Relaxed structures: In0.5Al0.5As0.3125P0.6875/In0.1875Al0.0625Ga0.75As on GaAs(110)

Each layer is strained to the substrate's lattice, and an alloy is one quasirandom cell.

Bulk In0.1875Al0.0625Ga0.75As, strained in its (110) plane (1 Al, 16 As, 12 Ga and 3 In atoms), relaxed in r2SCAN+rVV10:
32
Lattice="7.9917 0 0 0 11.302 0 0 0 8.1806" pbc="T T T"
In 0.011 -0.001 1.042
As 2.089 4.138 1.017
In 0.022 5.688 1.035
Al 3.974 5.671 1.039
As 2.08 9.774 1.029
As 5.907 9.797 1.022
Ga 3.979 11.271 1.042
As 5.901 4.228 1.128
As 3.994 1.376 3.083
Ga 2.029 2.832 3.1
Ga 5.959 2.835 3.111
As 3.978 7.052 3.077
Ga 2.028 8.49 3.098
Ga 5.955 8.489 3.101
As 7.989 1.486 3.167
As 0.009 7.163 3.157
As 5.987 4.341 5.022
As 2.016 4.255 5.111
Ga 0.023 5.694 5.093
Ga 3.982 5.691 5.097
As 2.012 9.883 5.097
As 5.981 9.904 5.112
Ga 0.015 11.289 5.094
Ga 3.983 11.289 5.102
As 0.092 1.403 7.059
Ga 2.037 2.826 7.12
In 5.963 2.847 7.129
As 3.995 7.027 7.147
As 7.991 7.136 7.063
Ga 2.031 8.483 7.119
Ga 5.958 8.486 7.122
As 3.912 1.294 7.155

A superlattice of the two layers (18 Al, 42 As, 24 Ga, 22 In and 22 P atoms), relaxed in r2SCAN:
128
Lattice="7.9917 0 0 0 11.302 0 0 0 32.7189" pbc="T T T"
P 2.097 9.86 0.943
As 1.99 4.059 1.011
In 3.983 5.695 1.04
P 5.887 9.818 1.019
In 7.982 11.254 1.035
In 0.001 5.71 1.083
Al 3.994 11.248 1.065
As 5.989 4.112 1.205
Al 2.072 2.7 3.032
P 3.996 1.299 3.071
P 7.884 7.194 3.113
In 1.998 8.558 3.115
Al 5.997 8.574 3.054
As 7.98 1.435 3.184
Al 5.903 2.731 3.193
As 4.108 7.072 3.24
As 2.093 4.186 4.958
P 5.985 9.97 4.984
Al 4.021 0.009 5.097
In 7.901 5.597 5.081
P 1.996 10.086 5.129
Al 7.954 11.289 5.134
P 5.871 4.061 5.169
Al 4.063 5.571 5.156
P 7.87 1.335 7.049
In 2.021 2.681 7.088
Al 5.953 2.687 7.111
P 4.001 6.935 7.064
P 7.983 7.049 7.142
In 2.036 8.507 7.108
In 5.953 8.523 7.094
P 4.104 1.223 7.155
As 5.99 3.955 9.204
In 4.029 5.629 9.226
In 7.94 5.653 9.233
P 2.1 9.957 9.184
Al 4.025 11.3 9.221
In 7.947 11.297 9.199
As 1.985 4.073 9.283
P 5.873 9.846 9.278
P 4 1.313 11.247
P 7.876 7.179 11.244
Al 2.071 2.695 11.267
Al 5.911 2.727 11.314
In 1.995 8.562 11.291
Al 5.999 8.574 11.266
As 7.981 1.428 11.38
As 4.114 7.062 11.409
As 2.096 4.194 13.168
In 7.906 5.596 13.222
P 5.985 9.963 13.192
Al 4.022 0.006 13.264
P 5.873 4.071 13.277
Al 4.065 5.57 13.34
P 2.005 10.066 13.332
Al 7.962 11.287 13.339
P 7.882 1.398 15.22
Al 5.946 2.732 15.248
P 4.107 1.253 15.303
In 2.043 2.726 15.315
P 4.01 6.846 15.32
P 7.989 7.044 15.275
In 2.062 8.456 15.286
In 5.94 8.477 15.266
As 5.901 4.101 17.297
Ga 4.028 0.061 17.378
In 7.976 0.082 17.37
Al 4.021 5.639 17.357
In 7.966 5.661 17.368
As 2.099 9.909 17.446
As 2.09 4.19 17.478
As 5.907 9.858 17.48
As 4.006 1.432 19.444
Ga 5.975 2.876 19.415
As 4.002 7.067 19.385
Ga 2.044 8.522 19.442
As 0.008 1.526 19.525
Ga 2.036 2.871 19.523
As 0.014 7.179 19.479
Ga 5.966 8.511 19.508
As 5.998 4.387 21.331
Ga 0.027 0.01 21.44
Ga 3.989 0.017 21.449
Ga 0.034 5.74 21.443
Ga 3.99 5.735 21.428
As 2.025 4.301 21.509
As 2.023 9.897 21.456
As 5.988 9.935 21.5
As 0.099 1.436 23.401
In 5.971 2.887 23.448
As 0.004 7.172 23.424
As 3.922 1.326 23.507
Ga 2.046 2.856 23.498
As 4.005 7.063 23.488
Ga 2.039 8.517 23.486
Ga 5.966 8.524 23.508
In 0.01 0.047 25.574
Ga 3.985 0.011 25.588
As 2.096 4.175 25.565
As 5.905 4.256 25.646
In 0.025 5.718 25.576
Al 3.982 5.701 25.551
As 2.081 9.818 25.569
As 5.912 9.835 25.584
As 3.997 1.42 27.633
Ga 2.034 2.88 27.648
As 3.978 7.076 27.586
Ga 2.032 8.52 27.63
As 7.989 1.543 27.693
Ga 5.957 2.888 27.655
As 0.011 7.19 27.706
Ga 5.954 8.513 27.655
Ga 0.01 0.02 29.594
As 5.986 4.381 29.591
Ga 3.979 5.736 29.617
As 2.006 9.925 29.615
Ga 3.985 0.026 29.651
As 2.013 4.291 29.665
Ga 0.022 5.741 29.661
As 5.985 9.941 29.654
As 0.081 1.374 31.587
Ga 2.012 2.815 31.638
As 0.001 7.179 31.649
As 3.994 7.16 31.598
As 3.911 1.306 31.723
In 5.974 2.844 31.678
Ga 2.012 8.576 31.67
Ga 5.979 8.571 31.702
